Relaxed structures from a DFT study of the reaction O-Hf(NEtMe)3* + H2O → O-Hf(NEtMe)2(OH)* + HNEtMe (co-reactant's ligand exchange; following O-H* + Hf(NEtMe)4 → O-Hf(NEtMe)3* + HNEtMe; the grafted Hf is bonded to one O and one OH of the surface) on α-cristobalite SiO2(101) with 4.9 single silanols per nm²

They can include metastable forms and reference structures, such as a clean host or a free molecule. Learned potentials proposed many of the starting structures, and made any amorphous part.

A slab (C6H32HfN2O65Si32), relaxed in r2SCAN+rVV10 with the first 40 atoms held:
138
Lattice="12.8567 0 0 -2.0524 12.6918 0 0 0 27.5" pbc="T T F"
H 7.08 2.814 6
H 3.353 5.987 6
H -0.375 9.16 6
H 8.755 12.333 6
H 1.73 0.184 6.474
H 10.859 3.357 6.474
H 7.132 6.53 6.474
H 3.405 9.703 6.474
O 5.86 1.102 7.332
O 2.133 4.275 7.332
O 11.262 7.448 7.332
O 7.535 10.621 7.332
Si 6.589 2.542 7.355
Si 2.862 5.715 7.355
Si -0.866 8.888 7.355
Si 8.264 12.061 7.355
Si 2.254 0.295 7.843
O 9.267 0.518 7.773
Si 11.383 3.467 7.843
O 5.539 3.691 7.773
Si 7.656 6.64 7.843
O 1.812 6.864 7.773
Si 3.929 9.813 7.843
O 10.941 10.037 7.773
O 0 2.816 7.898
O 9.129 5.989 7.898
O 5.402 9.162 7.898
O 1.675 12.335 7.898
Si 5.232 0.017 8.345
O 2.383 1.84 8.29
Si 1.505 3.19 8.345
O 11.512 5.013 8.29
Si 10.634 6.363 8.345
O 7.785 8.186 8.29
Si 6.907 9.536 8.345
O 4.058 11.358 8.29
O 7.806 2.577 8.414
O 4.078 5.75 8.414
O 0.351 8.923 8.414
O 9.481 12.096 8.414
Si 1.651 8.062 8.849
Si 9.107 1.72 8.851
O 10.407 2.676 8.864
Si 5.379 4.892 8.851
O 6.68 5.85 8.862
O 2.951 9.021 8.863
Si 10.78 11.238 8.853
O -0.775 12.194 8.863
O 5.222 0.675 9.82
O 1.524 3.831 9.823
O 10.66 7.009 9.822
O 6.914 10.187 9.824
O 5.205 4.314 10.349
O 1.472 7.439 10.328
O 8.929 1.143 10.353
O 10.582 10.665 10.351
O 9.206 5.352 11.239
O 5.466 8.532 11.247
Si 4.555 0.458 11.274
O 0.085 2.171 11.258
Si 0.861 3.595 11.269
Si 9.992 6.768 11.264
Si 6.261 9.94 11.273
O 1.726 11.732 11.263
O 3.564 1.672 11.649
O -0.167 4.801 11.593
O 8.973 7.976 11.598
O 5.243 11.142 11.645
Si 9.42 1.365 11.881
Si 5.684 4.542 11.88
Si 1.948 7.686 11.856
Si 11.084 10.862 11.88
O 10.883 0.748 12.143
O 7.151 3.922 12.142
O 3.418 7.077 12.137
O -0.307 10.235 12.096
O 5.818 6.113 12.229
O 2.073 9.26 12.151
O 9.532 2.93 12.252
O -1.653 12.427 12.263
O 5.762 0.489 12.361
Si 12.435 1.119 12.389
O 2.013 3.64 12.398
Si 8.697 4.306 12.375
O 11.149 6.789 12.395
Si 4.961 7.472 12.372
O 7.43 9.964 12.391
Si 1.242 10.632 12.364
Si -0.381 5.928 12.739
Si 8.752 9.099 12.745
Si 5.015 12.318 12.724
O 8.356 0.59 12.834
Si 3.343 2.806 12.802
O 4.629 3.792 12.842
O 0.891 6.924 12.821
O 10.028 10.086 12.836
O 8.929 4.979 13.842
O 5.188 8.134 13.844
O 1.541 11.202 13.821
O -0.201 1.786 13.858
H 0.691 1.724 14.228
O 3.021 2.176 14.247
H 9.839 4.946 14.17
O -0.724 5.216 14.165
H 6.099 8.113 14.168
O 8.393 8.381 14.164
O 4.628 11.683 14.197
H 8.786 7.52 14.339
H -0.294 4.376 14.357
H 5.033 10.855 14.481
H 2.663 8.678 14.739
H 3.772 1.821 14.795
H -0.501 12.336 14.96
H 5.859 1.33 15.202
O 5.019 1.003 15.533
Hf 2.427 11.76 15.488
C 2.319 8.493 15.759
H 2.183 7.417 15.869
H 1.34 8.967 15.889
C -0.549 12.295 16.05
H -1.322 11.559 16.31
H 1.159 0.583 16.414
H 4.289 8.512 16.615
N 3.503 10.46 16.628
N 0.75 11.953 16.598
C 3.326 9.026 16.761
H 5.496 10.56 17.362
C 4.497 10.986 17.544
H 4.582 12.074 17.45
H 3.002 8.783 17.787
C 0.752 11.872 18.051
H 0.621 9.723 18.234
H -0.949 10.532 18.303
H 1.787 11.913 18.408
H 2.302 0.067 18.466
C 0.098 10.607 18.602
H 4.238 10.769 18.591
H 0.133 10.6 19.694

A slab (C6H32HfN2O65Si32), relaxed in r2SCAN+rVV10 with the first 40 atoms held:
138
Lattice="12.8567 0 0 -2.0524 12.6918 0 0 0 27.5" pbc="T T F"
H 7.08 2.814 6
H 3.353 5.987 6
H -0.375 9.16 6
H 8.755 12.333 6
H 1.73 0.184 6.474
H 10.859 3.357 6.474
H 7.132 6.53 6.474
H 3.405 9.703 6.474
O 5.86 1.102 7.332
O 2.133 4.275 7.332
O 11.262 7.448 7.332
O 7.535 10.621 7.332
Si 6.589 2.542 7.355
Si 2.862 5.715 7.355
Si -0.866 8.888 7.355
Si 8.264 12.061 7.355
Si 2.254 0.294 7.843
O 9.266 0.518 7.774
Si 11.383 3.467 7.843
O 5.539 3.691 7.774
Si 7.656 6.64 7.843
O 1.812 6.864 7.774
Si 3.929 9.813 7.843
O 10.942 10.037 7.774
O 0 2.816 7.898
O 9.129 5.989 7.898
O 5.402 9.162 7.898
O 1.675 12.335 7.898
Si 5.232 0.017 8.345
O 2.383 1.84 8.29
Si 1.505 3.19 8.345
O 11.512 5.013 8.29
Si 10.634 6.363 8.345
O 7.785 8.186 8.29
Si 6.907 9.536 8.345
O 4.058 11.358 8.29
O 7.806 2.577 8.414
O 4.078 5.75 8.414
O 0.351 8.923 8.414
O 9.48 12.096 8.414
Si 1.65 8.062 8.849
Si 9.108 1.719 8.853
O 10.407 2.677 8.865
Si 5.379 4.893 8.852
O 6.679 5.85 8.862
O 2.95 9.021 8.863
Si 10.78 11.238 8.853
O -0.776 12.194 8.863
O 5.217 0.668 9.823
O 1.52 3.837 9.82
O 10.657 7.012 9.821
O 6.914 10.19 9.823
O 1.471 7.435 10.326
O 10.584 10.662 10.348
O 8.939 1.142 10.356
O 5.206 4.317 10.351
O 9.196 5.364 11.241
O 5.449 8.548 11.241
Si 4.553 0.468 11.281
O 0.084 2.183 11.264
Si 0.855 3.608 11.267
Si 9.984 6.779 11.262
Si 6.252 9.952 11.269
O 1.714 11.749 11.293
O 3.57 1.693 11.644
O -0.174 4.813 11.591
O 8.965 7.988 11.592
O 5.241 11.161 11.634
Si 9.422 1.373 11.886
Si 5.682 4.556 11.882
Si 1.943 7.691 11.854
Si 11.082 10.865 11.879
O 3.412 7.081 12.142
O 2.071 9.266 12.139
O -0.313 10.233 12.105
O 10.886 0.763 12.166
O 9.529 2.941 12.243
O 7.147 3.935 12.153
O 5.816 6.129 12.221
O -1.652 12.432 12.249
O 5.763 0.506 12.364
Si 12.442 1.125 12.394
O 2.011 3.662 12.392
Si 8.695 4.316 12.378
O 11.14 6.8 12.394
Si 4.954 7.485 12.368
O 7.416 9.969 12.392
Si 1.236 10.632 12.381
Si -0.389 5.941 12.737
Si 8.742 9.109 12.741
Si 5.015 12.33 12.722
O 8.356 0.603 12.838
Si 3.34 2.825 12.794
O 4.625 3.812 12.847
O 0.883 6.935 12.819
O 10.016 10.097 12.829
O 8.935 4.981 13.847
O 5.185 8.151 13.839
O 1.533 11.167 13.849
O -0.172 1.779 13.866
H 0.742 1.778 14.186
O 3.001 2.196 14.236
H 9.847 4.953 14.167
O -0.735 5.232 14.164
H 6.097 8.131 14.16
O 8.383 8.392 14.161
O 4.644 11.68 14.192
H -0.287 4.406 14.373
H 8.802 7.548 14.356
H 5.015 10.821 14.431
H 2.558 8.561 14.75
H 3.723 1.774 14.775
H -1.08 10.57 15.096
H 1.988 0.154 15.334
H 5.749 1.293 15.258
H 10.565 11.83 15.375
O 4.915 0.915 15.546
Hf 2.461 11.638 15.53
C 2.305 8.393 15.799
C -1.454 11.292 15.824
H 2.142 7.323 15.931
H 1.36 8.903 16.015
C -0.345 12.262 16.22
H 4.347 8.342 16.46
N 3.645 10.318 16.526
C 3.424 8.893 16.695
H 11.021 10.742 16.685
N 0.854 11.613 16.742
H 5.729 10.302 16.942
H 1.329 0.299 16.953
H 4.934 11.871 17.135
C 4.798 10.793 17.267
H 3.19 8.672 17.749
H -0.063 10.186 18.025
C 0.664 11.009 18.042
H 4.695 10.606 18.345
H 1.61 10.607 18.407
H 0.305 11.746 18.775

A slab (C9H41HfN3O65Si32), relaxed in r2SCAN+rVV10 with the first 40 atoms held:
151
Lattice="12.8567 0 0 -2.0524 12.6918 0 0 0 27.5" pbc="T T F"
H 7.08 2.814 6
H 3.353 5.987 6
H -0.375 9.16 6
H 8.755 12.333 6
H 1.73 0.184 6.474
H 10.859 3.357 6.474
H 7.132 6.53 6.474
H 3.405 9.703 6.474
O 5.86 1.102 7.332
O 2.133 4.275 7.332
O 11.262 7.448 7.332
O 7.535 10.621 7.332
Si 6.589 2.542 7.355
Si 2.862 5.715 7.355
Si -0.866 8.888 7.355
Si 8.264 12.061 7.355
Si 2.254 0.295 7.843
O 9.267 0.518 7.773
Si 11.383 3.467 7.843
O 5.539 3.691 7.773
Si 7.656 6.64 7.843
O 1.812 6.864 7.773
Si 3.929 9.813 7.843
O 10.941 10.037 7.773
O 0 2.816 7.898
O 9.129 5.989 7.898
O 5.402 9.162 7.898
O 1.675 12.335 7.898
Si 5.232 0.017 8.345
O 2.383 1.84 8.29
Si 1.505 3.19 8.345
O 11.512 5.013 8.29
Si 10.634 6.363 8.345
O 7.785 8.186 8.29
Si 6.907 9.536 8.345
O 4.058 11.358 8.29
O 7.806 2.577 8.414
O 4.078 5.75 8.414
O 0.351 8.923 8.414
O 9.481 12.096 8.414
Si 1.652 8.067 8.85
Si 9.108 1.72 8.851
O 10.406 2.679 8.863
Si 5.377 4.888 8.851
O 6.676 5.85 8.863
O 2.955 9.02 8.864
Si 10.781 11.238 8.853
O -0.776 12.194 8.863
O 5.232 0.685 9.809
O 1.523 3.844 9.815
O 10.653 6.999 9.827
O 6.891 10.177 9.832
O 5.192 4.282 10.336
O 10.589 10.658 10.349
O 8.949 1.138 10.353
O 1.476 7.494 10.352
Si 4.549 0.434 11.249
O 0.071 2.181 11.235
O 9.154 5.374 11.246
O 1.748 11.69 11.198
Si 0.856 3.599 11.259
Si 9.973 6.77 11.267
O 5.469 8.534 11.298
Si 6.255 9.95 11.294
O 3.538 1.633 11.611
O -0.169 4.809 11.581
O 8.977 7.998 11.595
O 5.242 11.146 11.688
Si 9.433 1.383 11.881
Si 5.652 4.489 11.874
Si 1.922 7.703 11.891
Si 11.091 10.876 11.877
O 7.128 3.892 12.143
O -0.299 10.262 12.11
O 10.892 0.774 12.18
O 9.534 2.954 12.226
O 5.777 6.068 12.201
O 3.398 7.112 12.19
O -1.651 12.443 12.237
O 5.752 0.474 12.334
O 2.04 9.267 12.295
Si 12.452 1.138 12.389
O 2.009 3.628 12.383
Si 8.668 4.307 12.374
O 11.126 6.772 12.403
Si 4.962 7.439 12.383
O 7.438 9.981 12.396
Si 1.239 10.7 12.393
Si -0.401 5.912 12.743
Si 8.759 9.118 12.744
Si 5.019 12.353 12.741
O 8.367 0.615 12.832
Si 3.309 2.74 12.789
O 4.597 3.734 12.83
O 0.865 6.919 12.831
O 10.034 10.104 12.836
O -0.126 1.803 13.847
O 8.891 4.963 13.848
O 1.582 11.365 13.788
O 5.234 8.028 13.887
H 2.673 9.268 14.027
H 0.798 1.776 14.149
O 2.93 2.064 14.19
H 9.795 4.918 14.187
O -0.739 5.182 14.158
H 6.165 8.076 14.154
O 8.387 8.405 14.164
O 4.648 11.794 14.243
H 5.921 1.763 14.309
H -0.315 4.336 14.338
H 8.847 7.592 14.396
H 3.571 1.548 14.81
H 5.322 11.457 14.844
H 3.919 8.983 14.881
O 3.038 9.393 14.919
H -0.186 9.164 15.006
H -0.47 11.623 15.11
H 10.98 9.568 15.34
C 5.72 1.919 15.367
H 5.365 2.952 15.472
Hf 2.565 11.551 15.598
C -0.861 9.606 15.742
N 4.724 0.968 15.861
H 6.676 1.848 15.906
C -0.452 11.048 16.04
H 5.616 8.894 16.336
H -0.829 8.988 16.641
H 3.049 3.047 16.699
N 0.873 11.161 16.652
H -1.195 11.509 16.708
H 2.181 1.519 16.89
N 3.988 11.025 17.039
H 6.812 0.279 17.242
C 4.304 1.352 17.231
C 2.997 2.129 17.286
H 3.274 9.085 17.313
C 5.422 8.991 17.408
H 5.949 11.71 17.556
H 5.107 1.944 17.69
C 4.098 9.713 17.66
C 4.887 11.977 17.669
H 5.404 7.987 17.836
H 6.266 9.522 17.848
H 4.204 0.459 17.856
C 0.811 10.904 18.079
H 2.757 2.393 18.318
H 0.389 9.916 18.307
H 1.808 10.945 18.52
H 0.182 11.651 18.588
H 3.965 9.814 18.751
H 4.698 12.056 18.752

A slab (C9H41HfN3O65Si32), relaxed in r2SCAN+rVV10 with the first 40 atoms held:
151
Lattice="12.8567 0 0 -2.0524 12.6918 0 0 0 27.5" pbc="T T F"
H 7.08 2.814 6
H 3.353 5.987 6
H -0.375 9.16 6
H 8.755 12.333 6
H 1.73 0.184 6.474
H 10.859 3.357 6.474
H 7.132 6.53 6.474
H 3.405 9.703 6.474
O 5.86 1.102 7.332
O 2.133 4.275 7.332
O 11.262 7.448 7.332
O 7.535 10.621 7.332
Si 6.589 2.542 7.355
Si 2.862 5.715 7.355
Si -0.866 8.888 7.355
Si 8.264 12.061 7.355
Si 2.254 0.295 7.843
O 9.267 0.518 7.773
Si 11.383 3.467 7.843
O 5.539 3.691 7.773
Si 7.656 6.64 7.843
O 1.812 6.864 7.773
Si 3.929 9.813 7.843
O 10.941 10.037 7.773
O 0 2.816 7.898
O 9.129 5.989 7.898
O 5.402 9.162 7.898
O 1.675 12.335 7.898
Si 5.232 0.017 8.345
O 2.383 1.84 8.29
Si 1.505 3.19 8.345
O 11.512 5.013 8.29
Si 10.634 6.363 8.345
O 7.785 8.186 8.29
Si 6.907 9.536 8.345
O 4.058 11.358 8.29
O 7.806 2.577 8.414
O 4.078 5.75 8.414
O 0.351 8.923 8.414
O 9.481 12.096 8.414
Si 1.653 8.067 8.85
Si 9.108 1.72 8.851
O 10.406 2.679 8.863
Si 5.377 4.889 8.852
O 6.677 5.85 8.863
O 2.955 9.021 8.864
Si 10.781 11.238 8.853
O -0.776 12.194 8.862
O 5.231 0.691 9.807
O 1.523 3.841 9.817
O 10.652 7 9.827
O 6.892 10.172 9.833
O 5.192 4.287 10.338
O 10.587 10.658 10.348
O 8.949 1.138 10.352
O 1.48 7.489 10.351
Si 4.542 0.437 11.243
O 0.061 2.188 11.239
O 9.149 5.378 11.247
O 1.737 11.696 11.18
Si 0.854 3.601 11.261
Si 9.97 6.774 11.266
O 5.467 8.537 11.312
Si 6.254 9.952 11.295
O 3.534 1.636 11.612
O -0.165 4.817 11.58
O 8.976 8.004 11.593
O 5.241 11.154 11.671
Si 9.43 1.385 11.881
Si 5.649 4.494 11.877
Si 1.921 7.707 11.889
Si 11.088 10.88 11.875
O 7.125 3.896 12.147
O -0.302 10.266 12.111
O 10.887 0.776 12.185
O 9.531 2.957 12.223
O 5.772 6.071 12.21
O 3.395 7.119 12.202
O -1.654 12.447 12.232
O 5.743 0.467 12.33
O 2.039 9.275 12.277
Si 12.447 1.141 12.391
O 2.004 3.625 12.389
Si 8.665 4.31 12.374
O 11.122 6.775 12.404
Si 4.96 7.443 12.399
O 7.435 9.987 12.399
Si 1.236 10.707 12.38
Si -0.402 5.92 12.743
Si 8.757 9.123 12.744
Si 5.015 12.353 12.731
O 8.359 0.62 12.831
Si 3.307 2.74 12.794
O 4.594 3.737 12.831
O 0.86 6.931 12.831
O 10.031 10.11 12.836
O 8.893 4.963 13.85
O 1.589 11.378 13.769
O -0.129 1.8 13.851
O 5.228 8.029 13.906
H 2.679 9.274 13.986
H 0.794 1.769 14.155
O 2.938 2.065 14.198
H 9.799 4.92 14.184
O -0.739 5.19 14.158
H 6.158 8.092 14.173
O 8.389 8.407 14.163
O 4.665 11.774 14.232
H 5.928 1.766 14.277
H -0.305 4.351 14.345
H 8.851 7.596 14.395
H 3.583 1.548 14.811
H 5.384 11.558 14.836
H 3.893 8.978 14.884
O 3.014 9.391 14.891
H -0.163 9.125 14.992
H -0.477 11.582 15.071
C 5.744 1.913 15.339
H 10.996 9.513 15.312
H 5.388 2.944 15.457
Hf 2.558 11.539 15.587
C -0.849 9.567 15.72
N 4.761 0.956 15.844
H 6.708 1.845 15.864
C -0.461 11.016 16.006
H -0.815 8.958 16.625
N 0.858 11.15 16.629
H 3.208 3.087 16.745
H -1.214 11.475 16.664
H 7.117 0.097 16.811
H 2.266 1.605 16.936
N 3.987 10.999 17.015
H 6.088 11.346 16.998
H 4.966 9.121 17.067
C 4.384 1.323 17.229
C 3.12 2.165 17.323
H 3.222 9.092 17.326
C 5.138 11.824 17.315
C 4.128 9.657 17.56
H 5.225 1.855 17.692
H 4.245 0.418 17.83
C 0.785 10.905 18.059
H 0.363 9.918 18.291
H 2.914 2.43 18.363
H 5.254 12.039 18.385
H 1.779 10.952 18.503
H 0.153 11.655 18.558
C 4.364 9.595 19.068
H 5.335 10.003 19.349
H 4.333 8.558 19.407
H 3.594 10.153 19.605

A slab (C9H41HfN3O65Si32), relaxed in r2SCAN+rVV10 with the first 40 atoms held:
151
Lattice="12.8567 0 0 -2.0524 12.6918 0 0 0 27.5" pbc="T T F"
H 7.08 2.814 6
H 3.353 5.987 6
H -0.375 9.16 6
H 8.755 12.333 6
H 1.73 0.184 6.474
H 10.859 3.357 6.474
H 7.132 6.53 6.474
H 3.405 9.703 6.474
O 5.86 1.102 7.332
O 2.133 4.275 7.332
O 11.262 7.448 7.332
O 7.535 10.621 7.332
Si 6.589 2.542 7.355
Si 2.862 5.715 7.355
Si -0.866 8.888 7.355
Si 8.264 12.061 7.355
Si 2.254 0.295 7.843
O 9.267 0.518 7.773
Si 11.383 3.467 7.843
O 5.539 3.691 7.773
Si 7.656 6.64 7.843
O 1.812 6.864 7.773
Si 3.929 9.813 7.843
O 10.941 10.037 7.773
O 0 2.816 7.898
O 9.129 5.989 7.898
O 5.402 9.162 7.898
O 1.675 12.335 7.898
Si 5.232 0.017 8.345
O 2.383 1.84 8.29
Si 1.505 3.19 8.345
O 11.512 5.013 8.29
Si 10.634 6.363 8.345
O 7.785 8.186 8.29
Si 6.907 9.536 8.345
O 4.058 11.358 8.29
O 7.806 2.577 8.414
O 4.078 5.75 8.414
O 0.351 8.923 8.414
O 9.481 12.096 8.414
Si 1.653 8.068 8.847
Si 9.111 1.722 8.853
O 10.404 2.685 8.862
Si 5.375 4.885 8.857
O 6.675 5.849 8.863
O 2.955 9.022 8.865
Si 10.783 11.238 8.854
O -0.775 12.195 8.862
O 5.223 0.688 9.806
O 1.507 3.881 9.79
O 10.645 7.003 9.828
O 6.88 10.173 9.834
O 5.183 4.28 10.342
O 10.612 10.649 10.35
O 8.989 1.141 10.363
O 1.477 7.504 10.354
Si 4.509 0.512 11.243
O 0.062 2.248 11.247
Si 0.846 3.669 11.239
O 9.086 5.428 11.249
O 1.708 11.761 11.24
Si 9.94 6.804 11.26
O 5.431 8.572 11.335
Si 6.229 9.982 11.294
O -0.2 4.877 11.526
O 3.517 1.727 11.558
O 8.963 8.054 11.567
O 5.221 11.199 11.649
Si 9.448 1.43 11.894
Si 5.601 4.49 11.894
Si 1.895 7.732 11.895
Si 11.08 10.916 11.882
O 9.504 3.009 12.204
O 7.088 3.916 12.18
O 5.734 6.082 12.187
O 3.363 7.146 12.236
O -0.312 10.316 12.187
O -1.674 12.487 12.191
O 5.728 0.537 12.322
O 10.904 0.868 12.278
O 2.013 3.764 12.33
O 2.023 9.302 12.285
Si 12.487 1.206 12.422
Si 8.624 4.35 12.374
O 11.075 6.791 12.416
Si 4.933 7.452 12.398
O 7.408 10.023 12.401
Si 1.237 10.74 12.414
Si -0.433 5.942 12.72
Si 8.738 9.161 12.728
Si 5 12.411 12.693
O 8.354 0.661 12.826
Si 3.229 2.77 12.814
O 0.813 6.975 12.828
O 10.006 10.152 12.833
O 4.563 3.745 12.866
O 1.648 11.355 13.825
O 0.028 1.833 13.861
O 8.874 4.996 13.853
O 5.225 8.01 13.917
H 1.01 1.869 14.045
H 2.652 9.231 14.03
O 2.801 2.038 14.132
O -0.742 5.171 14.122
O 8.372 8.418 14.138
H 9.792 4.959 14.157
H 6.163 8.091 14.153
O 4.66 11.817 14.203
H -0.304 4.323 14.268
H 8.807 7.578 14.319
H 5.926 1.728 14.377
H 3.918 8.885 14.84
O 3.055 9.338 14.912
H -0.787 10.09 14.95
H 5.372 11.808 14.852
H 3.822 1.347 15.157
C 5.771 1.819 15.448
H 10.746 11.16 15.424
Hf 2.648 11.45 15.588
H -0.027 12.406 15.575
H 5.634 2.879 15.666
H 5.514 9.843 15.714
N 4.578 1.037 15.85
C -1.221 10.641 15.786
H 6.655 1.458 15.978
C -0.216 11.643 16.341
H 2.513 2.788 16.524
H -1.539 9.921 16.542
C 5.399 10.196 16.741
H 4.025 3.641 16.81
N 1.06 11.055 16.752
N 4.231 11.041 16.879
H 6.335 10.707 17.005
C 4.105 1.491 17.194
C 3.388 2.833 17.172
H -0.658 12.176 17.198
H 5.336 9.305 17.385
H 3.434 0.726 17.587
H 0.297 9.337 17.725
H 4.976 1.529 17.854
C 0.952 10.196 17.911
H 7.225 0.671 18.079
H 3.071 3.088 18.184
H 1.931 9.802 18.183
C 4.075 11.497 18.258
H 3.089 11.962 18.367
H 6.132 12.039 18.745
C 5.138 12.487 18.731
H 0.546 10.74 18.778
H 4.075 10.629 18.939
H 6.97 0.134 19.745

A slab (C9H41HfN3O65Si32), relaxed in r2SCAN+rVV10 with the first 40 atoms held:
151
Lattice="12.8567 0 0 -2.0524 12.6918 0 0 0 27.5" pbc="T T F"
H 7.08 2.814 6
H 3.353 5.987 6
H -0.375 9.16 6
H 8.755 12.333 6
H 1.73 0.184 6.474
H 10.859 3.357 6.474
H 7.132 6.53 6.474
H 3.405 9.703 6.474
O 5.86 1.102 7.332
O 2.133 4.275 7.332
O 11.262 7.448 7.332
O 7.535 10.621 7.332
Si 6.589 2.542 7.355
Si 2.862 5.715 7.355
Si -0.866 8.888 7.355
Si 8.264 12.061 7.355
Si 2.254 0.294 7.843
O 9.266 0.518 7.774
Si 11.383 3.467 7.843
O 5.539 3.691 7.774
Si 7.656 6.64 7.843
O 1.812 6.864 7.774
Si 3.929 9.813 7.843
O 10.942 10.037 7.774
O 0 2.816 7.898
O 9.129 5.989 7.898
O 5.402 9.162 7.898
O 1.675 12.335 7.898
Si 5.232 0.017 8.345
O 2.383 1.84 8.29
Si 1.505 3.19 8.345
O 11.512 5.013 8.29
Si 10.634 6.363 8.345
O 7.785 8.186 8.29
Si 6.907 9.536 8.345
O 4.058 11.358 8.29
O 7.806 2.577 8.414
O 4.078 5.75 8.414
O 0.351 8.923 8.414
O 9.48 12.096 8.414
Si 9.104 1.72 8.85
Si 5.375 4.891 8.85
Si 1.655 8.067 8.841
O 10.409 2.672 8.867
O 6.68 5.845 8.864
O 2.953 9.026 8.862
Si 10.781 11.238 8.855
O -0.777 12.197 8.863
O 5.236 0.694 9.808
O 1.502 3.808 9.84
O 10.676 6.965 9.844
O 6.929 10.189 9.824
O 8.904 1.135 10.344
O 5.15 4.315 10.338
O 1.502 7.452 10.323
O 10.605 10.654 10.351
O 5.56 8.466 11.232
O 1.722 11.729 11.196
Si 4.568 0.442 11.252
O 0.108 2.165 11.343
Si 0.893 3.582 11.317
O 9.232 5.295 11.276
Si 10.024 6.701 11.294
Si 6.309 9.898 11.279
O 9.007 7.912 11.623
O 3.588 1.649 11.659
O -0.112 4.798 11.683
O 5.255 11.057 11.681
Si 2.023 7.731 11.828
Si 9.413 1.318 11.868
Si 5.698 4.49 11.851
Si -1.737 10.831 11.88
O 7.156 3.821 11.986
O 10.879 0.68 12.07
O 3.475 7.085 12.112
O 2.154 9.302 12.128
O -0.263 10.219 12.096
O 5.862 6.051 12.239
O 5.779 0.426 12.33
O 9.534 2.867 12.293
Si 1.283 10.653 12.339
O -1.641 12.396 12.276
Si 12.41 1.064 12.398
O 2.066 3.62 12.423
Si 8.67 4.237 12.377
O 11.177 6.721 12.437
Si 5.03 7.426 12.363
O 7.487 9.93 12.386
Si 5.024 12.26 12.727
O 8.374 0.519 12.826
Si 3.385 2.766 12.828
Si -0.286 5.981 12.774
O 0.955 7.009 12.803
Si 8.795 9.05 12.754
O 10.077 10.029 12.827
O 4.671 3.753 12.853
O 8.79 4.891 13.848
O 5.248 8.094 13.835
O 1.602 11.272 13.771
O 12.485 1.656 13.917
H 6.152 1.729 14.229
H 6.16 8.083 14.161
O 8.435 8.345 14.18
O 4.623 11.669 14.213
H 0.51 1.79 14.288
O 3.074 2.127 14.266
O -0.386 5.388 14.299
H 8.803 7.469 14.342
H 9.375 4.382 14.471
H 4.995 10.829 14.509
H 2.675 8.624 14.734
H 0.419 5.485 14.813
H 3.779 1.729 14.883
H 10.909 2.774 14.905
H -1.075 10.35 15.047
H 1.836 0.005 15.11
H 11.307 4.227 15.062
H 10.484 11.534 15.249
C 6.102 1.846 15.31
O 10.602 3.6 15.303
H 5.96 2.917 15.496
Hf 2.467 11.736 15.5
H 7.074 1.562 15.734
C -1.496 11.094 15.727
C 2.364 8.439 15.765
N 5.001 1.063 15.878
H 2.257 7.36 15.888
H 1.385 8.901 15.924
C -0.46 12.168 16.038
H 4.356 8.466 16.567
N 3.582 10.414 16.577
H 11.024 10.58 16.629
N 0.779 11.653 16.613
H 1.155 0.228 16.717
C 3.399 8.985 16.733
H 4.162 3.528 16.795
H 2.818 2.408 17.029
H 5.612 10.462 17.198
C 4.76 1.492 17.272
H 4.764 12.012 17.279
C 3.812 2.68 17.388
C 4.642 10.933 17.421
H 5.726 1.741 17.735
H 4.346 0.66 17.849
H 3.1 8.754 17.77
H -0.074 10.307 18.023
C 0.615 11.16 17.963
H 3.728 3.005 18.427
H 1.577 10.833 18.362
H 4.438 10.761 18.488
H 0.22 11.943 18.629
